Relaxed structures: amorphous Al54Ti33Ge13 oxide

A learned potential made each cell by melting and quenching, and DFT then relaxed it at 0 K.

A cell of the glass, with its volume free (Al20Ge5O64Ti12), relaxed in r2SCAN+rVV10:
101
Lattice="10.596 0 0 0 10.596 0 0 0 10.596" pbc="T T T"
O 7.052 4.287 0.113
O 3.034 1.836 0.209
O 8.351 1.74 0.508
Ti 10.048 2.49 0.599
Ge 1.201 7.98 0.834
O 10.263 8.951 0.857
Al 7.407 0.245 0.953
Ti 4.41 0.37 1.027
O 0.701 6.317 1.042
O 10.352 4.188 1.191
O 4.983 4.58 1.441
O 0.51 1.416 1.453
O 7.839 6.417 1.812
Al 2.267 1.701 1.86
O 5.914 10.454 1.99
O 2.849 10.595 2.019
Ti 6.722 5.047 2.116
O 2.035 3.346 2.404
O 1.825 8.317 2.381
O 4.145 2.04 2.485
O 8.359 10.462 2.481
Al 3.73 3.958 2.582
Ti 0.935 4.913 2.614
Al 9.918 9.582 2.559
O 2.793 5.545 2.735
O 7.497 3.552 2.827
Al 7.806 7.243 3.395
O 9.406 8.157 3.423
O 4.04 8.252 3.376
Al 2.545 9.643 3.546
Al 6.853 10.291 3.471
O 6.148 6.119 3.599
Al 2.485 7.073 3.633
O 0.547 10.364 3.596
O 10.484 3.935 3.876
O 0.786 6.333 3.85
O 6.788 8.634 4.007
O 6.314 1.226 4.239
Al 4.471 1.761 4.318
O 4.166 3.627 4.329
Ti 7.608 2.642 4.372
O 3.507 0.213 4.59
O 9.144 1.664 4.625
Ti 5.211 7.58 4.558
Al 10.101 7.168 4.735
O 8.497 6.329 4.775
O 1.963 8.434 4.821
Ti 10.472 0.576 5.136
O 3.582 6.484 5.072
O 1.263 1.799 5.355
Ge 0.601 3.398 5.361
Al 3.588 4.79 5.523
O 7.23 3.834 5.583
O 1.853 4.558 5.836
Al 7.42 5.557 5.938
O 4.62 8.746 5.945
O 9.597 9.683 5.875
O 4.629 1.602 6.217
Al 2.903 7.974 6.249
O 5.984 6.543 6.261
Al 4.014 10.434 6.35
O 10.448 6.909 6.431
O 10.305 3.864 6.855
O 4.367 4.343 7.006
Ti 0.738 5.639 7.183
O 2.596 9.508 7.174
O 9.992 1.22 7.294
O 2.313 6.627 7.272
O 8.154 5.614 7.536
Ge 9.207 10.239 7.51
Ti 4.376 2.739 7.669
O 7.509 0.076 7.796
Al 5.6 7.064 7.917
O 2.639 2.36 8.033
O 4.673 10.442 8.127
Al 9.655 2.809 8.162
O 7.855 2.627 8.384
O 6.719 8.285 8.428
O 4.047 7.692 8.526
O 9.8 9.154 8.687
Ge 3.242 9.365 8.926
Ti 6.35 9.921 8.936
O 0.922 5.666 9.033
O 6.009 5.831 9.148
Al 2.651 6.483 9.06
Ti 7.899 5.474 9.236
O 5.234 3.12 9.305
Ge 1.972 1.548 9.411
O 1.863 10.436 9.439
O 0.331 2.269 9.512
O 9.384 4.187 9.474
Ti 6.99 2.59 9.891
O 3.422 5.227 9.889
O 2.094 7.995 9.929
O 9.083 6.724 10.02
Al 9.072 8.51 10.103
Al 5.013 4.719 10.196
O 6.124 0.935 10.372
Al 10.386 5.418 10.384
O 4.302 9.626 10.445
O 7.672 9.482 10.488

A cell of the glass, with its volume free (Al20Ge5O64Ti12), relaxed in r2SCAN+rVV10:
101
Lattice="10.5608 0 0 0 10.5608 0 0 0 10.5608" pbc="T T T"
O 9.6 2.221 0.039
Al 0.241 5.544 0.091
Al 7.746 7.168 0.088
Al 3.314 6 0.174
O 6.655 2.88 0.281
O 3.396 7.801 0.349
O 4.568 4.971 0.527
Ge 0.387 1.047 0.587
O 3.723 2.167 0.673
Al 5.035 3.405 0.816
Ti 8.368 3.893 0.866
O 1.792 5.494 0.942
O 9.91 10.282 0.946
O 7.506 5.491 1.035
Al 1.966 8.719 1.248
O 10.127 4.509 1.35
O 2.031 10.528 1.281
O 6.893 0.677 1.548
O 7.935 8.342 1.495
O 5.271 9.139 1.497
O 1.071 2.306 1.64
Al 9.454 9.062 2.084
Ti 2.811 1.385 2.321
Al 6.875 9.59 2.343
Ti 1.196 4.114 2.419
O 0.461 8.245 2.357
O 5.511 3.237 2.519
O 8.097 3.278 2.51
Al 6.849 2.065 2.664
O 2.936 3.408 2.794
O 2.874 8.168 2.799
O 5.534 6.709 2.919
Al 4.659 8.217 2.929
Ti 6.789 5.432 2.98
O 4.279 0.68 3.057
O 8.514 9.776 3.401
O 1.528 5.749 3.624
O 8.314 6.008 3.579
Al 4.417 3.711 3.836
Ge 1.35 7.497 3.755
O 5.782 9.348 3.846
O 1.823 1.028 3.908
O 6.855 1.234 4.247
O 0.697 3.601 4.174
O 6.02 4.603 4.528
Ti 5.091 0.4 4.733
O 9.708 1.494 4.726
Ti 8.4 0.348 4.883
O 4.355 2.263 4.897
O 3.608 4.913 4.886
O 10.461 7.286 4.996
Ti 0.908 1.87 5.121
Al 1.875 4.651 5.146
Al 8.908 6.472 5.134
O 2.034 8.209 5.224
O 7.752 7.61 5.707
Al 5.035 5.217 5.886
O 4.043 9.979 5.885
O 2.141 3.035 6.128
Al 2.4 9.603 6.234
O 1.181 0.323 6.385
O 9.199 5.197 6.356
Al 0.935 7.34 6.539
O 1.612 5.653 6.607
O 5.153 6.769 6.593
O 8.406 10.358 6.561
O 5.598 1.142 6.668
Ti 3.979 2.502 6.687
Ge 6.674 7.447 7.032
O 4.873 3.942 7.093
O 6.372 9.132 7.513
O 1.915 8.539 7.572
O 10.176 2.123 7.66
O 3.271 0.971 7.799
O 10.246 7.243 7.824
Ti 5.027 0.039 7.982
Al 0.498 0.629 7.978
Ti 9.19 5.594 8.057
Al 1.949 4.937 8.211
O 7.566 6.412 8.191
Ti 7.99 9.956 8.357
O 9.996 9.959 8.562
O 2.807 3.454 8.737
Ge 9.068 2.481 8.923
O 7.788 1.229 8.973
O 0.391 4.889 9.02
O 2.798 6.264 9.028
O 3.996 9.196 9.035
Al 2.589 8.061 9.128
O 8.473 4.093 9.187
O 5.025 1.485 9.289
Al 10.105 8.286 9.303
O 8.311 8.543 9.437
Ti 3.114 1.887 9.48
O 1.322 1.065 9.561
O 6.269 10.067 9.704
O 6.044 7.251 10.126
O 1.138 8.388 10.177
Al 6.54 1.172 10.343
O 9.558 6.748 10.338
Ge 5.154 8.68 10.349

A cell of the glass, with its volume free (Al20Ge5O64Ti12), relaxed in r2SCAN+rVV10:
101
Lattice="10.4109 0 0 0 10.4109 0 0 0 10.4109" pbc="T T T"
O 4.637 1.682 0.056
O 9.266 9.194 0.069
O 9.667 3.738 0.407
Al 1.759 0.435 0.531
O 5.049 8.626 0.679
O 8.101 7.206 0.834
O 0.111 0.952 1.018
Al 7.106 5.857 1.263
O 2.254 9.332 1.26
O 2.464 1.73 1.511
O 2.995 6.562 1.477
Ge 3.556 8.244 1.5
Al 6.243 9.765 1.469
O 7.931 0.047 1.692
Al 4.264 5.003 1.673
Ge 4.157 1.875 1.831
O 5.234 3.353 1.784
Ti 8.677 8.685 1.86
Ge 9.492 4.27 2.081
O 5.572 6.159 2.059
O 0.552 5.062 2.278
O 5.175 0.473 2.408
O 7.979 4.973 2.488
O 10.138 8.097 2.637
Ge 0.193 1.42 2.678
Al 1.898 5.969 2.741
O 6.838 8.471 2.679
O 9.309 2.694 3.008
O 3.093 4.634 3.047
O 4.142 8.272 3.202
O 3.986 2.106 3.73
Ti 5.789 7.202 3.723
O 10.215 0.08 3.782
O 1.287 2.174 3.838
O 7.117 1.338 4.004
Al 0.577 8.668 4.037
O 1.672 6.999 4.148
Ge 5.429 1.156 4.215
Al 8.385 2.345 4.545
Ti 2.799 3.493 4.547
O 6.005 5.494 4.528
O 2.002 9.745 4.502
O 9.536 5.486 4.678
O 7.317 7.461 4.931
Ti 3.571 8.788 5.049
Ti 7.857 5.55 5.206
O 4.98 10.071 5.179
Ti 1 0.834 5.294
O 4.593 7.238 5.339
Al 0.583 6.203 5.429
O 7.63 3.616 5.5
O 10.298 8.016 5.526
O 4.036 4.105 5.586
O 1.461 4.509 5.647
O 9.581 1.748 5.762
O 5.409 1.927 5.945
O 8.16 9.808 5.852
O 2.091 2.028 6.131
Al 4.782 5.621 6.1
Ti 7.651 8.243 6.596
O 2.851 8.6 6.688
Al 5.668 0.288 6.847
O 0.409 10.265 6.789
O 8.263 6.31 6.867
Ti 8.979 0.49 7.032
Ti 6.476 3.028 6.971
Al 1.553 3.414 7.088
O 6.123 5.02 7.181
O 0.84 6.572 7.204
Al 0.304 8.457 7.222
O 7.213 1.236 7.349
O 6.155 9.051 7.398
O 3.719 5.907 7.561
O 4.223 0.426 7.844
O 9.035 8.65 7.94
Al 2.6 7.221 8.139
O 7.987 3.71 8.189
O 0.203 3.831 8.177
Al 2.869 9.675 8.315
O 2.814 3.273 8.35
Ti 7.431 5.561 8.442
O 5.366 2.878 8.531
Al 0.371 5.568 8.63
O 1.423 8.582 8.607
O 9.324 1.084 8.932
Al 3.76 1.811 8.877
O 3.907 8.307 8.93
Al 3.345 4.844 8.957
O 6.898 7.302 8.979
O 9.25 6.158 9.19
Al 5.643 8.649 9.222
O 2.338 0.674 9.317
Ti 9.173 2.895 9.316
O 1.949 5.868 9.33
Al 8.635 7.813 9.582
O 6.706 9.906 9.998
O 6.873 4.87 10.229
O 7.556 2.159 10.349
Ti 5.962 3.14 10.309
Al 8.286 0.361 10.352
O 4.283 4.604 10.362

A cell of the glass, with its volume free (Al20Ge4O64Ti13), relaxed in r2SCAN+rVV10:
101
Lattice="10.5042 0 0 0 10.5042 0 0 0 10.5042" pbc="T T T"
O 10.458 0.069 0.025
O 10.225 2.74 0.182
O 7.685 6.121 0.458
Ge 4.552 6.397 0.479
O 2.857 6.071 0.579
O 2.435 9.097 0.577
O 0.108 7.198 0.926
Al 9.975 1.344 1.226
O 5.931 2.191 1.187
Al 1.904 7.444 1.169
O 7.252 8.539 1.173
Al 4.171 9.658 1.232
O 8.241 1.026 1.487
O 4.267 7.968 1.718
Ti 5.66 4.01 1.757
O 3.417 0.602 2.003
Al 7.175 6.887 1.971
O 5.452 5.994 2.059
O 0.765 1.401 2.42
O 9.45 9.345 2.425
Ti 7.812 9.991 2.362
O 5.696 10.305 2.435
Al 4.904 1.502 2.511
O 7.226 4.302 2.628
O 4.403 3.288 2.738
Al 10.162 7.727 2.734
O 8.71 6.653 2.857
O 1.466 7.552 2.91
O 9.642 3.126 2.973
Al 2.103 0.572 3.149
Al 4.807 7.374 3.317
O 1.632 4.438 3.571
O 6.549 7.6 3.573
Ti 0.814 2.913 3.739
Ge 8.362 3.876 3.847
O 4.097 8.932 4.102
O 1.503 9.743 4.081
O 3.484 6.581 4.202
O 5.002 1.298 4.317
O 2.4 1.898 4.296
Al 2.478 8.159 4.309
Al 5.499 10.064 4.262
O 7.406 10.165 4.256
Al 7.952 6.787 4.532
O 9.836 8.049 4.59
Al 2.759 5.111 4.722
O 7.592 2.73 4.918
O 9.127 5.165 4.865
Al 3.893 2.364 5.146
O 6.667 5.522 5.167
O 9.627 0.411 5.367
O 4.077 4.134 5.392
Ti 0.219 9.317 5.419
O 0.255 2.913 5.594
O 7.694 7.806 5.965
O 1.67 8.124 5.97
O 5.752 9.658 5.974
Ti 7.692 9.874 6.061
O 1.672 5.253 6.154
Ti 10.192 4.849 6.433
Ti 5.506 5.3 6.422
Ge 0.029 1.417 6.541
O 1.431 0.36 6.572
Ti 7.455 2.674 6.694
O 3.786 1.766 6.837
O 4.725 6.871 6.759
O 7.423 0.931 7.006
O 9.723 6.385 7.143
Al 5.091 8.54 7.149
O 5.9 3.524 7.183
O 8.885 3.694 7.222
O 9.284 9.29 7.163
Al 2.883 0.443 7.597
O 3.516 9.248 7.628
Ti 8.129 7.277 7.663
Al 2.028 8.195 7.696
Ge 2.153 5.093 7.913
O 6.647 8.649 8.045
Al 4.508 2.822 8.069
O 0.728 4.057 8.136
O 7.03 5.824 8.054
O 9.907 1.416 8.188
O 3.628 4.299 8.262
O 2.091 6.689 8.519
O 0.909 9.173 8.685
Ti 9.52 9.897 8.957
O 5.415 1.797 9.111
O 2.548 0.891 9.218
Ti 9.721 3.375 9.167
O 8.82 8.009 9.361
O 9.263 5.131 9.511
O 7.67 3.128 9.596
O 7.844 10.49 9.584
Al 7.216 4.951 9.664
O 5.359 7.423 9.827
Ti 6.541 8.865 9.95
Al 1.606 10.19 9.999
Ti 6.778 1.538 10.154
O 5.488 4.756 10.425
Al 9.322 6.634 10.426
O 5.319 10.066 10.405

A cell of the glass, with its volume free (Al20Ge5O64Ti12), relaxed in r2SCAN+rVV10:
101
Lattice="10.3685 0 0 0 10.3685 0 0 0 10.3685" pbc="T T T"
O 3.778 2.457 0.279
O 9.432 7.983 0.276
Ge 6.815 5.45 0.586
O 4.523 9.909 0.575
O 6.181 1.536 0.78
O 5.127 4.628 1.016
O 1.117 6.96 1
Al 5.766 8.425 1.001
O 10.235 4.886 1.14
Ge 2.013 2.515 1.216
Al 9.216 3.412 1.239
O 10.367 10.349 1.415
Al 4.514 1.12 1.457
O 6.68 6.899 1.569
Al 0.402 8.501 1.601
O 7.659 4.272 1.737
O 2.439 4.098 1.847
O 7.129 9.421 1.802
O 8.485 1.919 1.988
O 0.38 2.517 1.98
Al 1.347 5.519 2.05
Al 7.122 0.824 2.203
O 2.795 1.245 2.199
Al 4.152 4.591 2.558
O 3.103 6.11 2.653
O 1.908 8.837 2.69
O 4.963 8.145 2.751
O 5.498 0.854 2.982
Al 9.887 1.256 2.995
Ge 3.284 7.793 3.045
O 9.655 7.999 2.957
Al 8.201 8.978 3.116
O 4.179 2.978 3.354
Al 7.18 4.328 3.458
O 5.619 5.181 3.475
O 8.405 0.261 3.653
O 0.72 5.691 3.779
Ti 6.22 6.942 3.904
O 0.895 0.625 4.044
O 8.04 5.736 4.056
Ti 2.712 1.914 4.158
Al 9.585 6.602 4.158
O 6.915 2.826 4.313
Al 5.394 1.909 4.405
O 9.472 2.382 4.464
O 7.514 8.233 4.543
Ti 1.806 9.562 4.722
O 3.233 0.205 4.783
O 2.952 7.921 4.778
O 1.597 3.178 4.879
Al 1.549 5.021 5.276
O 5.261 7.041 5.338
Ti 8.041 1.472 5.385
O 3.384 4.962 5.506
O 6.271 0.763 5.593
O 4.101 2.24 5.61
O 9.743 7.398 5.715
Al 3.601 6.701 5.965
Ti 10.265 2.945 6.052
Al 8.41 8.527 6.197
O 9.016 10.342 6.212
O 0.061 4.649 6.251
O 1.81 6.486 6.406
Al 4.178 3.725 6.505
O 1.196 9.295 6.485
O 8.539 2.558 6.781
O 5.81 4.226 6.942
O 6.928 8.896 7.109
Al 5.87 10.29 7.08
O 0.888 1.745 7.209
Al 0.114 0.081 7.251
O 7.235 6.494 7.337
Ti 0.604 7.397 7.403
O 4.167 6.661 7.668
O 9.305 8.388 7.843
O 4.694 9.19 7.862
O 3.416 3.247 8.049
Ti 7.044 4.847 8.054
Ti 5.915 7.54 8.144
O 6.232 1.045 8.341
Al 2.176 2.047 8.427
O 2.893 0.513 8.724
O 0.291 6.232 8.693
O 2.168 8.093 8.825
O 0.036 10.267 8.99
Ge 3.203 6.7 9.212
O 5.843 5.784 9.272
Ti 3.601 9.437 9.326
O 6.387 3.498 9.4
Ti 8.514 8.9 9.419
Ti 7.128 1.778 9.647
O 6.743 8.324 9.678
Ti 4.48 3.9 9.752
O 3.014 5.098 9.764
O 8.264 5.502 9.829
O 8.253 0.243 10.041
O 1.259 2.111 9.999
O 9.069 2.559 9.972
O 4.336 7.657 10.182
Ge 10.005 1.006 10.298
Al 9.952 6.205 10.318

A cell of the glass, with its volume free (Al20Ge5O64Ti12), relaxed in r2SCAN+rVV10:
101
Lattice="10.3238 0 0 0 10.3238 0 0 0 10.3238" pbc="T T T"
O 6.474 2.15 0.117
Ti 9.356 5.836 0.102
Ge 3.765 5.846 0.316
O 7.392 9.907 0.37
O 9.076 1.427 0.696
O 3.884 4.203 0.739
O 0.062 7.104 0.689
O 4.71 7.326 0.698
Al 6.196 8.45 0.791
O 4.849 9.678 0.84
O 1.364 2.409 0.891
Ge 9.084 10.001 0.903
Ge 3.305 8.673 1.138
Ti 5.488 1.066 1.171
Ti 10.04 2.799 1.488
O 2.537 6.696 1.491
O 10.289 4.749 1.615
O 8.057 6.216 1.57
O 4.009 1.933 1.768
O 2.168 10.013 1.856
Al 0.86 6.339 2.123
Ti 2.188 1.522 2.296
Al 4.091 3.645 2.428
O 9.303 9.237 2.405
O 6.76 8.408 2.478
O 8.276 3.145 2.704
O 6.244 0.801 2.84
Ti 8.594 4.938 2.916
O 4.403 5.315 2.911
Al 8.389 7.703 2.862
O 3.624 8.389 2.924
O 0.312 1.571 2.951
Al 3.434 6.677 3.332
O 9.786 6.666 3.295
O 2.494 3.253 3.375
O 5.653 3.418 3.455
O 1.798 6.22 3.735
Al 2.521 9.433 3.835
Al 6.949 2.161 3.941
Al 6.789 9.588 3.914
O 3.083 0.738 4.026
O 7.359 5.676 4.087
O 0.792 9.417 4.246
O 8.085 0.609 4.349
O 9.912 4.463 4.268
Ti 9.918 0.526 4.437
Ti 5.657 5.127 4.369
O 7.985 8.26 4.603
O 4.668 6.725 4.688
Al 0.455 5.973 4.83
Al 1.663 3.253 4.978
O 5.467 9.317 5.102
Al 3.947 1.276 5.436
O 5.646 1.761 5.444
O 0.127 2.212 5.414
O 7.647 3.048 5.438
O 2.776 8.591 5.441
Al 9.259 3.709 5.735
O 10.27 7.297 5.845
O 2.839 2.527 6.034
O 1.244 4.734 5.991
Ti 4.582 8.034 5.982
Al 0.94 8.771 6.023
O 5.391 4.559 6.145
Ti 8.252 7.231 6.122
O 10.199 10.276 6.302
O 8.683 5.29 6.524
Ge 6.195 2.994 6.665
O 6.443 7.051 6.76
O 3.411 6.362 6.914
O 3.749 0.469 6.971
Al 10.194 1.425 7.34
O 9.937 3.273 7.489
O 8.505 8.438 7.461
Al 1.009 4.485 7.742
O 1.43 8.521 7.725
O 4.77 2.946 7.826
Ti 3.996 4.865 7.777
O 4.36 8.423 7.93
O 6.377 0.084 8.038
Ti 3.116 1.935 8.094
O 7.351 3.33 8.067
Al 8.726 4.595 8.203
O 2.463 3.74 8.323
Al 2.825 7.565 8.293
Al 4.691 10.108 8.282
O 1.292 1.009 8.373
O 8.717 1.077 8.415
Al 6.459 6.656 8.502
Ti 7.783 9.552 8.664
O -0.001 5.419 8.78
O 5.179 5.547 8.976
O 7.906 5.876 9.108
Al 1.165 9.652 9.059
O 2.751 6.068 9.224
O 3.93 0.953 9.385
O 6.686 8.098 9.441
Ge 7.95 2.282 9.525
O 9.885 9.452 9.77
O 2.525 8.765 9.856
O 8.968 3.641 10.069
